Relaxed point defects in CdLi4Ge2Te3Se4 (C2)

Each is one defect in a periodic cell, named by the atoms that it adds and removes. Nearby atoms may have rearranged, and its site needn't be the most stable one. Unless it was free, the lattice is the bulk crystal's, which may come from another functional.

Cd in place of one Te atom (Cd5Ge8Li16Se16Te11, charge +3, atomic moments summing to 0.6 μB), relaxed in r2SCAN+rVV10:
56
Lattice="1.1941 6.1199 -9.2361 1.1941 -6.1199 -9.2361 -13.0904 0 0.022" pbc="T T T"
Li -1.74 0.115 -16.68
Ge -5.522 -0.168 -15.754
Se -0.971 2.007 -15.223
Se -7.5 -1.241 -15.141
Li -9.301 0.524 -14.695
Te -11.237 -1.608 -13.986
Te -4.757 1.41 -13.748
Li -0.18 0.33 -13.491
Li -6.851 -2.747 -13.247
Li -6.755 3.331 -13.17
Se -8.693 1.838 -12.629
Se -1.922 -1.247 -12.545
Ge -10.472 -3.148 -11.963
Ge -10.533 3.113 -11.995
Ge -3.893 -0.206 -11.859
Se 0.63 1.803 -11.586
Se 0.686 -4.313 -11.315
Se -5.761 -1.515 -11.297
Se -5.788 4.736 -11.298
Li -7.637 0.174 -11.006
Li -1.248 -2.858 -10.828
Li -1.27 3.237 -10.808
Te -9.612 -1.554 -10.099
Te -9.79 4.572 -9.969
Te -3.079 -4.662 -9.871
Te -2.995 1.263 -9.844
Cd -11.359 0.498 -9.645
Cd -5.214 3.226 -9.257
Cd 1.19 -5.93 -9.239
Cd -5.27 -3.032 -9.16
Te -7.356 1.471 -8.498
Te -0.971 4.603 -8.461
Te -7.434 -4.641 -8.381
Li -9.45 -2.869 -7.675
Cd -1.886 -0.568 -7.671
Li -9.407 3.132 -7.591
Se -11.613 -4.072 -7.287
Li -4.253 1.247 -7.254
Se -11.384 1.508 -7.239
Se -4.672 -1.376 -7.102
Se -4.796 4.622 -7.02
Ge -0.403 -2.74 -6.691
Ge -0.104 2.93 -6.717
Ge -6.668 -0.122 -6.56
Se -1.963 1.601 -5.988
Se -8.494 -1.364 -5.914
Li -10.285 0.274 -5.295
Li -4.051 -2.769 -5.115
Li -3.788 3.304 -5.09
Te -12.452 -1.338 -4.635
Te -5.923 1.506 -4.586
Li -1.421 0.31 -3.859
Se -3.254 -1.285 -3.31
Se -9.806 1.722 -3.324
Ge -5.09 -0.064 -2.6
Li -8.968 0.137 -1.535

Cd in place of one Te atom (Cd5Ge8Li16Se16Te11, charge -3, atomic moments summing to 0.6 μB), relaxed in r2SCAN+rVV10:
56
Lattice="1.1941 6.1199 -9.2361 1.1941 -6.1199 -9.2361 -13.0904 0 0.022" pbc="T T T"
Li -1.654 0.437 -16.546
Ge -5.483 0.013 -15.912
Se -7.385 -1.197 -15.208
Se -0.865 1.911 -14.75
Li -9.214 0.365 -14.508
Te -4.821 1.604 -13.995
Te -11.24 -1.494 -13.797
Li -6.994 3.236 -13.461
Li -6.886 -2.652 -13.208
Li -0.247 0.277 -13.027
Se -2.012 -1.475 -12.593
Se -8.722 1.73 -12.478
Li -1.873 -4.023 -12.149
Ge -3.943 -0.136 -11.934
Ge -10.518 -3.045 -11.776
Ge -10.534 3.074 -11.845
Se -6.011 4.47 -11.583
Se -5.879 -1.483 -11.231
Se 0.63 1.893 -11.247
Se 0.628 -4.236 -11.132
Li -7.726 0.138 -10.813
Li -1.301 3.48 -10.85
Te -3.097 1.588 -9.959
Te -9.776 -1.411 -9.932
Te -9.758 4.605 -9.892
Te -2.675 -4.014 -9.466
Cd -0.916 -1.865 -9.479
Cd -5.345 3.189 -9.407
Cd 0.867 0.092 -9.273
Cd -11.863 -5.947 -9.058
Cd -5.152 -2.834 -9.069
Te -7.369 -4.563 -8.641
Te -7.454 1.551 -8.488
Te -1.01 4.674 -8.322
Li -9.404 -2.929 -7.69
Li -2.817 0.317 -7.622
Li -9.442 3.191 -7.578
Se -4.78 4.866 -7.351
Se -11.435 1.666 -7.148
Se -11.387 -4.358 -7.042
Se -4.72 -1.221 -6.978
Ge -0.367 -2.947 -6.701
Ge -6.654 0.077 -6.509
Ge -0.167 3.022 -6.517
Se -8.589 -1.171 -6.012
Se -1.98 1.733 -5.721
Li -3.951 3.436 -5.454
Li -10.402 0.38 -5.22
Li -3.863 -2.537 -4.936
Te -12.332 -1.476 -4.582
Te -6.051 1.688 -4.566
Li -1.159 0.234 -3.802
Se -9.87 1.825 -3.259
Se -3.337 -0.824 -3.111
Ge -5.466 0.153 -2.229
Li -8.961 0.025 -1.685

Cd in place of one Ge atom (Cd5Ge7Li16Se16Te12, charge -2), loosely relaxed in r2SCAN+rVV10:
56
Lattice="1.1941 6.1199 -9.2361 1.1941 -6.1199 -9.2361 -13.0904 0 0.022" pbc="T T T"
Li -1.688 0.121 -16.85
Ge -5.499 -0.062 -15.81
Se -7.327 -1.322 -15.096
Se -1.215 1.71 -15.141
Li -9.146 0.283 -14.447
Te 1.776 -1.475 -13.848
Te -4.875 1.544 -13.812
Li -0.397 0.405 -13.29
Li -6.88 3.451 -13.244
Li -6.762 -2.698 -13.115
Se -2.193 -1.249 -12.603
Se -8.625 1.837 -12.535
Ge -4.027 -0.031 -11.866
Ge -10.511 3.086 -11.905
Ge -10.559 -3.063 -11.845
Se 0.707 1.731 -11.387
Se 0.673 -4.382 -11.277
Se -5.878 -1.346 -11.198
Li -1.236 -2.772 -10.881
Li -1.205 3.274 -10.931
Li -7.834 0.202 -10.845
Te -3.244 1.654 -10.059
Te -3.105 -4.594 -9.992
Te -9.769 -1.485 -9.963
Te -9.675 4.541 -9.926
Cd 1.069 0.148 -9.269
Cd -5.45 3.244 -9.32
Cd -11.755 -5.967 -9.156
Cd -5.188 -2.922 -9.117
Te -1.06 -1.421 -8.621
Te -7.538 1.551 -8.468
Te -0.9 4.576 -8.507
Te -7.408 -4.546 -8.448
Li -2.832 0.304 -7.693
Li -9.449 -2.902 -7.623
Li -9.473 3.244 -7.553
Se -4.834 4.742 -7.199
Se -11.128 -4.578 -7.112
Se -4.758 -1.245 -7.094
Se -11.371 1.694 -7.103
Cd -0.227 -3.251 -6.644
Ge -6.701 -0.011 -6.585
Ge -0.148 3.03 -6.582
Se -8.604 -1.2 -5.943
Se -2.028 1.838 -5.868
Li -3.899 3.402 -5.3
Li -3.991 -2.757 -5.199
Li -10.45 0.347 -5.152
Te -5.951 1.603 -4.612
Te -12.416 -1.441 -4.534
Li -1.351 0.327 -3.957
Se -3.297 -1.201 -3.362
Se -9.839 1.888 -3.285
Ge -5.157 0.005 -2.653
Se -7.109 -1.252 -2.144
Li -9.056 0.246 -1.576

Cd in place of one Ge atom (Cd5Ge7Li16Se16Te12, charge -1, atomic moments summing to 0.6 μB), loosely relaxed in r2SCAN+rVV10:
56
Lattice="1.1941 6.1199 -9.2361 1.1941 -6.1199 -9.2361 -13.0904 0 0.022" pbc="T T T"
Li -1.712 0.093 -16.913
Ge -5.491 -0.081 -15.803
Se -1.247 1.851 -15.329
Se -7.332 -1.323 -15.102
Li -9.141 0.28 -14.469
Te 1.79 -1.477 -13.858
Te -4.835 1.537 -13.811
Li -0.341 0.481 -13.425
Li -6.863 3.44 -13.242
Li -6.767 -2.703 -13.126
Se -2.107 -1.172 -12.603
Se -8.624 1.824 -12.56
Ge -4 -0.032 -11.86
Ge -10.502 3.063 -11.904
Ge -10.56 -3.057 -11.832
Se 0.701 1.7 -11.425
Se 0.668 -4.371 -11.263
Se -5.855 -1.349 -11.22
Li -1.249 -2.806 -10.898
Li -1.179 3.268 -10.918
Li -7.834 0.19 -10.848
Te -3.125 -4.605 -10.012
Te -3.188 1.613 -10.024
Te -9.793 -1.481 -9.94
Te -9.678 4.535 -9.946
Cd 1.069 0.138 -9.265
Cd -5.408 3.217 -9.271
Cd -11.774 -6.001 -9.184
Cd -5.221 -2.935 -9.134
Te -1.18 -1.395 -8.619
Te -7.536 1.552 -8.474
Te -0.901 4.566 -8.501
Te -7.413 -4.58 -8.446
Li -9.404 -2.899 -7.599
Li -2.928 0.324 -7.58
Li -9.479 3.238 -7.57
Se -11.135 -4.563 -7.153
Se -4.812 -1.261 -7.097
Se -11.382 1.675 -7.114
Se -4.813 4.721 -7.146
Cd -0.138 -3.206 -6.583
Ge -6.733 -0.004 -6.579
Ge -0.148 3.021 -6.574
Se -8.623 -1.194 -5.917
Se -2.029 1.847 -5.836
Li -4.032 -2.686 -5.192
Li -3.887 3.396 -5.229
Li -10.445 0.369 -5.147
Te -5.955 1.585 -4.6
Te -12.429 -1.403 -4.5
Li -1.383 0.347 -3.93
Se -3.285 -1.215 -3.343
Se -9.843 1.895 -3.267
Ge -5.168 -0.027 -2.658
Se -7.087 -1.309 -2.116
Li -9.032 0.221 -1.593

Ge in place of one Se atom (Cd4Ge9Li16Se15Te12, charge -2), loosely relaxed in r2SCAN+rVV10:
56
Lattice="1.1941 6.1199 -9.2361 1.1941 -6.1199 -9.2361 -13.0904 0 0.022" pbc="T T T"
Li -1.514 0.201 -16.896
Se -3.464 -1.31 -16.401
Ge -10.325 1.204 -16.215
Ge -5.401 -0.091 -15.831
Se -7.226 -1.374 -15.169
Se -1.146 1.904 -15.099
Te -11.137 -0.734 -14.54
Li -8.623 0.471 -14.355
Te -4.811 1.522 -13.817
Li -0.337 0.341 -13.341
Li -6.865 -2.822 -13.164
Li -6.804 3.481 -13.168
Se -2.143 -1.272 -12.533
Se -8.509 1.851 -12.337
Ge -10.705 -2.922 -12.057
Ge -10.519 2.974 -11.859
Ge -4.034 -0.08 -11.843
Se 0.775 1.522 -11.355
Se 0.566 -4.419 -11.312
Se -5.962 -1.352 -11.308
Li -1.179 3.093 -11.234
Li -1.219 -2.814 -10.756
Li -7.992 0.039 -10.663
Te -3.137 1.551 -10.051
Te -3.231 -4.5 -9.962
Te -9.862 4.614 -10.001
Te -9.797 -1.745 -9.732
Cd 1.001 -5.961 -9.292
Cd -5.416 -2.891 -9.199
Cd -5.263 3.216 -9.224
Cd -11.806 0.049 -9.085
Te -1.105 4.414 -8.849
Te -7.462 1.594 -8.476
Te -7.508 -4.602 -8.399
Te -0.985 -1.51 -8.344
Li -9.451 3.287 -7.686
Li -2.799 0.359 -7.519
Li -9.506 -3.044 -7.341
Se -4.814 -1.218 -7.185
Se -11.368 1.817 -7.114
Ge -0.126 3.276 -6.769
Ge -0.256 -3.339 -6.578
Ge -6.731 0.019 -6.567
Se -8.613 -1.179 -5.858
Se -1.899 2.019 -5.836
Li -4.099 -2.618 -5.256
Li -3.865 3.405 -5.244
Li -10.477 0.438 -5.146
Te 0.586 -1.631 -4.64
Te -5.943 1.612 -4.597
Li -1.375 0.382 -3.98
Se -3.329 -1.158 -3.407
Se -9.887 1.841 -3.215
Ge -5.176 0.031 -2.619
Se -7.059 -1.285 -2.039
Li -9.085 0.199 -1.597

Ge in place of one Se atom (Cd4Ge9Li16Se15Te12, charge -1, atomic moments summing to 0.6 μB), loosely relaxed in r2SCAN+rVV10:
56
Lattice="1.1941 6.1199 -9.2361 1.1941 -6.1199 -9.2361 -13.0904 0 0.022" pbc="T T T"
Li -1.533 0.192 -16.903
Se -3.476 -1.319 -16.414
Ge -10.329 1.133 -16.132
Ge -5.403 -0.102 -15.829
Se -7.239 -1.379 -15.179
Se -1.16 1.892 -15.105
Te -11.204 -0.879 -14.469
Li -8.632 0.426 -14.288
Te -4.82 1.519 -13.824
Li -0.375 0.331 -13.352
Li -6.825 -2.783 -13.171
Se -2.157 -1.276 -12.554
Se -8.5 1.876 -12.332
Ge -4.042 -0.083 -11.858
Ge -10.518 2.979 -11.859
Ge -10.57 -2.966 -11.823
Se 0.779 1.509 -11.384
Se 0.606 -4.306 -11.319
Se -5.954 -1.366 -11.292
Li -1.194 3.07 -11.265
Li -1.261 -2.761 -10.759
Li -7.921 0.083 -10.672
Te -3.139 1.534 -10.063
Te -3.208 -4.502 -9.966
Te -9.864 4.656 -10.03
Te -9.755 -1.678 -9.673
Cd 1.011 -5.958 -9.258
Cd -5.262 3.22 -9.251
Cd -5.381 -2.893 -9.177
Cd -11.882 0.079 -9.109
Te -1.114 4.428 -8.884
Te -7.459 1.612 -8.482
Te -7.495 -4.608 -8.406
Te -0.969 -1.544 -8.329
Li -9.448 3.314 -7.719
Li -2.824 0.329 -7.537
Li -9.472 -3.11 -7.262
Se -4.831 -1.228 -7.157
Se -11.369 1.83 -7.164
Ge -0.16 3.237 -6.823
Ge -6.738 0.037 -6.572
Ge -0.262 -3.366 -6.545
Se -8.65 -1.143 -5.887
Se -1.911 1.992 -5.867
Li -3.872 3.398 -5.264
Li -4.087 -2.608 -5.219
Li -10.561 0.415 -5.211
Te 0.569 -1.639 -4.636
Te -5.947 1.616 -4.599
Li -8.004 -2.618 -3.967
Li -1.34 0.413 -3.993
Se -3.29 -1.121 -3.396
Se -9.908 1.867 -3.295
Ge -5.164 0.041 -2.626
Se -7.048 -1.28 -2.068
Li -9.054 0.222 -1.609

Ge in place of one Te atom (Cd4Ge9Li16Se16Te11, charge -2), relaxed in r2SCAN+rVV10:
56
Lattice="1.1941 6.1199 -9.2361 1.1941 -6.1199 -9.2361 -13.0904 0 0.022" pbc="T T T"
Li -1.689 0.274 -16.834
Se -3.61 -1.297 -16.434
Ge -5.48 0.011 -15.823
Se -7.332 -1.242 -15.162
Se -0.789 1.831 -15.137
Li -9.144 0.354 -14.499
Te -4.77 1.626 -13.852
Te -11.285 -1.408 -13.821
Li -6.681 -2.701 -13.241
Li -0.295 0.387 -13.187
Se -2.153 -1.21 -12.615
Se -8.604 1.634 -12.443
Ge -10.5 2.987 -12.075
Ge -4.014 0.003 -11.884
Ge -10.519 -2.987 -11.821
Se 0.688 -4.365 -11.436
Se -5.864 -1.336 -11.296
Se 0.692 1.726 -11.321
Li -1.246 -2.823 -10.907
Li -1.234 3.254 -10.901
Li -7.762 0.188 -10.653
Te -9.709 4.568 -10.104
Te -3.141 -4.58 -10.012
Te -3.208 1.594 -10.016
Te -9.76 -1.483 -9.868
Cd -5.2 -2.856 -9.155
Cd 1.16 0.193 -9.197
Cd -5.48 3.147 -9.229
Te -0.864 -1.598 -8.49
Te -1.023 4.648 -8.529
Te -7.466 -4.453 -8.42
Te -7.496 1.431 -8.283
Li -2.724 0.218 -7.673
Li -9.352 3.325 -7.719
Li -9.637 -2.929 -7.506
Se -11.392 -4.624 -7.23
Se -4.612 -1.291 -7.157
Se -11.374 1.899 -7.175
Ge -0.187 3.145 -6.611
Ge -0.007 -3.12 -6.497
Ge -6.827 -0.468 -6.43
Se -2.023 1.88 -5.912
Se -9.931 -1.432 -5.539
Li -3.787 -2.695 -5.279
Li -3.966 3.379 -5.272
Li -10.761 0.766 -5.098
Ge -12.233 -1.59 -4.72
Te -5.947 1.473 -4.66
Li -1.173 0.27 -4.164
Li -8.307 -2.665 -4.03
Se -3.187 -1.188 -3.347
Se -9.79 1.98 -3.23
Ge -5.126 -0.013 -2.693
Se -7.032 -1.35 -2.143
Li -8.969 0.235 -1.594
Cd 0.016 0.065 -0.178

Ge in place of one Li atom (Cd4Ge9Li15Se16Te12, charge +3), loosely relaxed in r2SCAN+rVV10:
56
Lattice="1.1941 6.1199 -9.2361 1.1941 -6.1199 -9.2361 -13.0904 0 0.022" pbc="T T T"
Li -1.721 0.277 -16.84
Se -3.694 -1.251 -16.424
Ge -5.521 0.017 -15.694
Se -7.463 -1.11 -15.159
Se -0.58 1.771 -15.168
Li -9.3 0.379 -14.475
Te 1.777 -1.47 -13.774
Te -4.683 1.651 -13.835
Li -6.821 -2.643 -13.312
Li -0.266 0.36 -13.132
Li -6.87 3.216 -13.137
Se -2.124 -1.208 -12.594
Se -8.751 1.699 -12.501
Ge -10.553 -3.177 -11.912
Ge -3.957 0.015 -11.875
Ge -10.556 2.989 -11.805
Se -5.869 -1.305 -11.423
Se 0.681 -4.439 -11.287
Se 0.599 1.779 -11.27
Li -1.28 -2.87 -10.925
Li -7.673 0.25 -10.786
Li -1.308 3.345 -10.747
Te -3.196 -4.654 -10.07
Te -9.817 -1.428 -9.96
Te -3.218 1.553 -9.939
Te -9.654 4.5 -9.918
Cd -5.139 -2.786 -9.396
Cd -5.399 3.18 -9.224
Cd 1.013 0.34 -9.119
Te -7.388 -4.521 -8.566
Te -0.996 -1.49 -8.507
Te -7.569 1.511 -8.411
Te -0.916 4.694 -8.368
Ge -9.293 -2.893 -7.858
Li -2.898 0.25 -7.547
Li -9.479 3.251 -7.48
Se -11.189 -4.248 -7.216
Se -4.747 -1.432 -7.166
Se -11.406 1.749 -6.997
Ge -6.622 -0.13 -6.69
Ge -0.102 -2.895 -6.57
Ge -0.22 3.056 -6.501
Se -8.618 -1.461 -6.039
Se -2.14 1.912 -5.859
Li -3.688 -2.815 -5.276
Li -10.434 0.323 -5.194
Li -4.049 3.446 -5.246
Te -6.102 1.403 -4.642
Te -12.457 -1.442 -4.499
Li -1.557 0.373 -3.984
Se -3.325 -1.294 -3.342
Se -9.786 1.88 -3.307
Ge -5.231 -0.148 -2.681
Se -7.163 -1.38 -2.084
Li -9.102 0.146 -1.712
Cd -12.998 0.025 -0.044

Ge in place of one Li atom (Cd4Ge9Li15Se16Te12, charge +1), relaxed in r2SCAN+rVV10:
56
Lattice="1.1941 6.1199 -9.2361 1.1941 -6.1199 -9.2361 -13.0904 0 0.022" pbc="T T T"
Li -1.694 0.215 -16.817
Se -3.674 -1.251 -16.384
Se -10.462 1.321 -16.326
Ge -5.548 0.014 -15.737
Se -7.444 -1.189 -15.149
Se -0.983 1.87 -15.105
Li -9.251 0.305 -14.362
Te 1.786 -1.524 -13.85
Te -4.768 1.607 -13.801
Li -6.829 -2.708 -13.255
Li -0.279 0.345 -13.269
Li -6.793 3.471 -13.185
Se -2.099 -1.199 -12.542
Se -8.589 1.829 -12.544
Ge -10.566 -3.175 -11.906
Ge -3.992 -0.026 -11.864
Ge -10.503 2.986 -11.885
Se 0.625 -4.435 -11.356
Se 0.719 1.653 -11.359
Se -5.886 -1.344 -11.344
Li -1.284 -2.868 -10.891
Li -1.235 3.189 -10.942
Li -7.708 0.255 -10.806
Te -9.721 -1.538 -10.002
Te -3.202 1.572 -10.002
Te -9.768 4.577 -9.99
Te -3.197 -4.542 -9.93
Cd -5.332 3.275 -9.255
Cd -5.271 -2.781 -9.207
Cd -11.896 0.153 -9.185
Te -7.492 -4.486 -8.458
Te -0.912 -1.573 -8.494
Te -7.465 1.607 -8.454
Te -1.085 4.482 -8.502
Li -2.778 0.24 -7.641
Li -9.442 3.279 -7.601
Ge -9.6 -2.9 -7.507
Se -4.711 -1.252 -7.119
Se -11.348 1.725 -7.121
Ge -0.241 -3.192 -6.595
Ge -6.537 0.121 -6.561
Ge -0.177 2.993 -6.597
Se -8.425 -1.126 -5.92
Se -2.052 1.824 -5.872
Li -10.422 0.315 -5.262
Li -3.824 3.499 -5.273
Li -3.936 -2.627 -5.176
Te -12.441 -1.59 -4.661
Te -5.859 1.686 -4.558
Li -1.41 0.286 -4.04
Se -3.291 -1.181 -3.267
Se -9.848 1.803 -3.343
Ge -5.166 0.037 -2.61
Se -7.085 -1.236 -2.072
Li -9.077 0.22 -1.611
Cd -0.159 -0.042 -0.155

Ge in place of one Li atom (Cd4Ge9Li15Se16Te12, charge +2, atomic moments summing to 0.7 μB), relaxed in r2SCAN+rVV10:
56
Lattice="1.1941 6.1199 -9.2361 1.1941 -6.1199 -9.2361 -13.0904 0 0.022" pbc="T T T"
Li -1.713 0.235 -16.831
Se -3.661 -1.287 -16.386
Ge -5.511 -0.005 -15.725
Se -7.442 -1.151 -15.156
Se -0.811 1.826 -15.139
Li -9.28 0.328 -14.414
Te 1.766 -1.499 -13.833
Te -4.721 1.619 -13.827
Li -6.827 -2.662 -13.269
Li -0.282 0.346 -13.212
Li -6.819 3.341 -13.149
Se -2.115 -1.208 -12.561
Se -8.668 1.772 -12.529
Ge -10.567 -3.175 -11.924
Ge -3.975 -0.001 -11.869
Ge -10.536 2.984 -11.847
Se -5.876 -1.315 -11.368
Se 0.657 -4.444 -11.323
Se 0.65 1.712 -11.323
Li -1.272 -2.875 -10.912
Li -7.697 0.263 -10.795
Li -1.263 3.274 -10.838
Te -3.18 -4.592 -9.991
Te -9.785 -1.471 -10.022
Te -3.212 1.572 -9.976
Te -9.705 4.535 -9.955
Cd -5.183 -2.773 -9.29
Cd 1.094 0.236 -9.176
Cd -5.373 3.219 -9.232
Te -7.376 -4.553 -8.546
Te -0.975 -1.523 -8.509
Te -7.527 1.557 -8.422
Te -0.983 4.608 -8.436
Ge -9.382 -2.918 -7.723
Li -2.861 0.249 -7.61
Li -9.464 3.264 -7.537
Se -11.403 -4.466 -7.152
Se -4.747 -1.333 -7.118
Se -11.38 1.73 -7.073
Ge -0.188 -3.029 -6.584
Ge -6.607 -0.004 -6.603
Ge -0.201 3.015 -6.561
Se -8.536 -1.286 -5.929
Se -2.096 1.853 -5.88
Li -3.823 -2.709 -5.213
Li -10.448 0.319 -5.227
Li -3.931 3.444 -5.241
Te -12.468 -1.507 -4.575
Te -5.987 1.554 -4.588
Li -1.49 0.329 -4.014
Se -3.314 -1.227 -3.294
Se -9.817 1.849 -3.334
Ge -5.202 -0.043 -2.63
Se -7.118 -1.31 -2.068
Li -9.094 0.17 -1.685
Cd -0.005 0.011 -0.085

Ge in place of one Cd atom (Cd3Ge9Li16Se16Te12, charge +2), loosely relaxed in r2SCAN+rVV10:
56
Lattice="1.1941 6.1199 -9.2361 1.1941 -6.1199 -9.2361 -13.0904 0 0.022" pbc="T T T"
Li -1.795 0.212 -16.894
Se -3.631 -1.393 -16.349
Ge -5.487 -0.045 -15.779
Se -0.9 1.778 -15.179
Se -7.406 -1.2 -15.103
Li -9.222 0.337 -14.367
Te -4.739 1.554 -13.819
Te -11.304 -1.546 -13.691
Li -6.792 3.43 -13.271
Li -6.798 -2.707 -13.217
Li -0.298 0.363 -13.218
Se -2.081 -1.222 -12.531
Se -8.702 1.969 -12.455
Ge -3.975 -0.037 -11.859
Ge -10.679 3.065 -11.909
Ge -10.437 -3.143 -11.749
Se -5.861 -1.343 -11.32
Se 0.584 1.751 -11.304
Se 0.687 -4.544 -11.168
Li -1.314 -2.892 -10.857
Li -7.772 0.209 -10.901
Li -1.355 3.292 -10.902
Te -3.229 -4.594 -10.013
Te -9.711 -1.497 -9.927
Te -3.179 1.522 -9.939
Te -9.898 4.755 -9.947
Ge -11.89 -5.946 -9.222
Cd -5.348 -2.899 -9.221
Cd -11.892 0.157 -9.209
Cd -5.344 3.177 -9.22
Te -0.991 -1.497 -8.523
Te -7.516 1.521 -8.514
Te -0.806 4.752 -8.519
Te -7.476 -4.597 -8.437
Li -9.391 -2.893 -7.598
Li -2.928 0.211 -7.555
Li -9.346 3.296 -7.571
Se -11.393 -4.539 -7.285
Se -4.838 -1.338 -7.128
Se -11.286 1.763 -7.148
Ge -0.27 -3.15 -6.702
Ge -6.73 -0.039 -6.592
Ge -0.032 3.071 -6.553
Se -2.006 1.972 -5.999
Se -8.629 -1.221 -5.924
Li -3.909 -2.711 -5.238
Li -10.408 0.368 -5.24
Li -3.917 3.424 -5.182
Te 0.604 -1.552 -4.766
Te -5.969 1.553 -4.628
Li -1.477 0.341 -4.095
Se -3.299 -1.193 -3.357
Se -9.811 1.784 -3.278
Ge -5.214 -0.042 -2.67
Se -7.065 -1.398 -2.097
Li -8.9 0.217 -1.568

Cd in place of one Li atom (Cd9Ge16Li31Se32Te24, charge +1), relaxed in r2SCAN+rVV10:
112
Lattice="11.8962 0 9.2141 1.1941 12.2398 -9.2361 -1.1941 12.2398 9.2361" pbc="T T T"
Se 1.679 13.922 -7.13
Li 2.652 12.565 -5.211
Te 0.608 16.868 -4.603
Se 3.235 7.961 -3.346
Se 3.246 14.068 -3.335
Ge 1.358 9.163 -2.653
Ge 7.914 12.192 -2.639
Ge 1.367 15.258 -2.633
Se 6.006 10.908 -2.107
Li 4.145 6.384 -1.652
Li 4.094 12.461 -1.622
Li 4.092 18.586 -1.629
Te 2.093 4.73 -0.873
Te 2.168 10.731 -0.767
Te 8.71 13.792 -0.777
Te 2.172 16.852 -0.769
Cd 6.556 9.333 -0.013
Cd 0.004 12.387 -0.001
Cd 6.543 15.441 0.001
Cd 0.006 18.507 -0.003
Te 10.915 10.739 0.745
Te 4.369 7.672 0.754
Te 4.379 13.793 0.755
Te 4.383 19.913 0.754
Cd 2.52 3.272 1.5
Li 2.45 9.414 1.619
Li 8.991 12.467 1.609
Li 2.455 15.522 1.617
Li 2.458 21.633 1.617
Se 7.088 4.775 2.085
Se 0.535 7.865 2.092
Se 7.08 10.905 2.076
Se 0.54 13.968 2.085
Se 7.082 17.027 2.081
Se 0.539 20.089 2.086
Ge 5.221 6.111 2.615
Ge 11.733 9.145 2.615
Ge 5.184 12.207 2.629
Ge 11.702 15.321 2.642
Ge 5.186 18.326 2.63
Se 9.844 7.957 3.294
Se 3.301 11.019 3.321
Se 9.848 14.089 3.306
Se 3.297 17.142 3.314
Se 3.301 23.264 3.312
Se 3.327 4.905 3.398
Li 8.02 3.399 3.979
Li 1.429 6.491 3.987
Li 8.006 9.526 3.968
Li 1.464 12.593 3.982
Li 7.998 15.654 3.98
Li 1.461 18.712 3.979
Li 8.01 21.76 3.983
Te 5.961 1.546 4.614
Te 5.934 7.667 4.614
Te -0.596 10.741 4.621
Te 12.483 10.742 4.586
Te 5.944 13.796 4.601
Te 5.939 19.922 4.599
Li 10.424 6.473 5.207
Li 3.885 9.533 5.227
Li 10.436 12.604 5.222
Li 3.896 15.659 5.217
Li 10.427 18.72 5.226
Li 3.884 21.773 5.233
Li 3.918 3.361 5.29
Se 8.6 4.89 5.881
Se 2.055 7.953 5.894
Se 8.606 11.019 5.867
Se 2.051 14.095 5.896
Se 8.597 17.14 5.884
Se 8.6 23.252 5.889
Ge 0.139 15.254 6.536
Ge 6.716 6.068 6.585
Ge 0.161 9.135 6.578
Ge 6.72 12.201 6.556
Ge 6.717 18.339 6.561
Se 4.812 4.789 7.146
Se 11.341 7.874 7.088
Se 4.833 10.893 7.126
Se 11.364 13.971 7.123
Se 4.822 17.033 7.116
Se 11.358 20.088 7.124
Li 2.881 12.408 7.522
Li 9.429 3.279 7.587
Li 9.432 9.421 7.584
Li 9.452 15.529 7.583
Li 9.439 21.639 7.595
Te 7.527 7.669 8.446
Te 7.554 13.769 8.441
Te 0.986 10.71 8.46
Te 7.51 19.906 8.457
Cd 11.896 0.092 9.164
Cd 11.803 6.361 9.217
Cd 5.352 9.309 9.218
Cd 5.459 15.497 9.176
Te 3.329 13.722 9.91
Te 9.716 4.623 9.969
Te 9.731 10.74 9.974
Te 9.729 16.858 9.966
Li 7.786 6.355 10.845
Li 7.809 12.462 10.842
Li 7.808 18.578 10.837
Se 5.9 10.897 11.316
Ge 10.531 15.259 11.828
Ge 10.527 9.164 11.86
Ge 4.019 12.179 11.915
Se 8.655 7.957 12.544
Se 8.657 14.071 12.544
Te 11.282 16.856 13.802
Li 9.239 12.591 14.461
Se 10.159 13.976 16.368
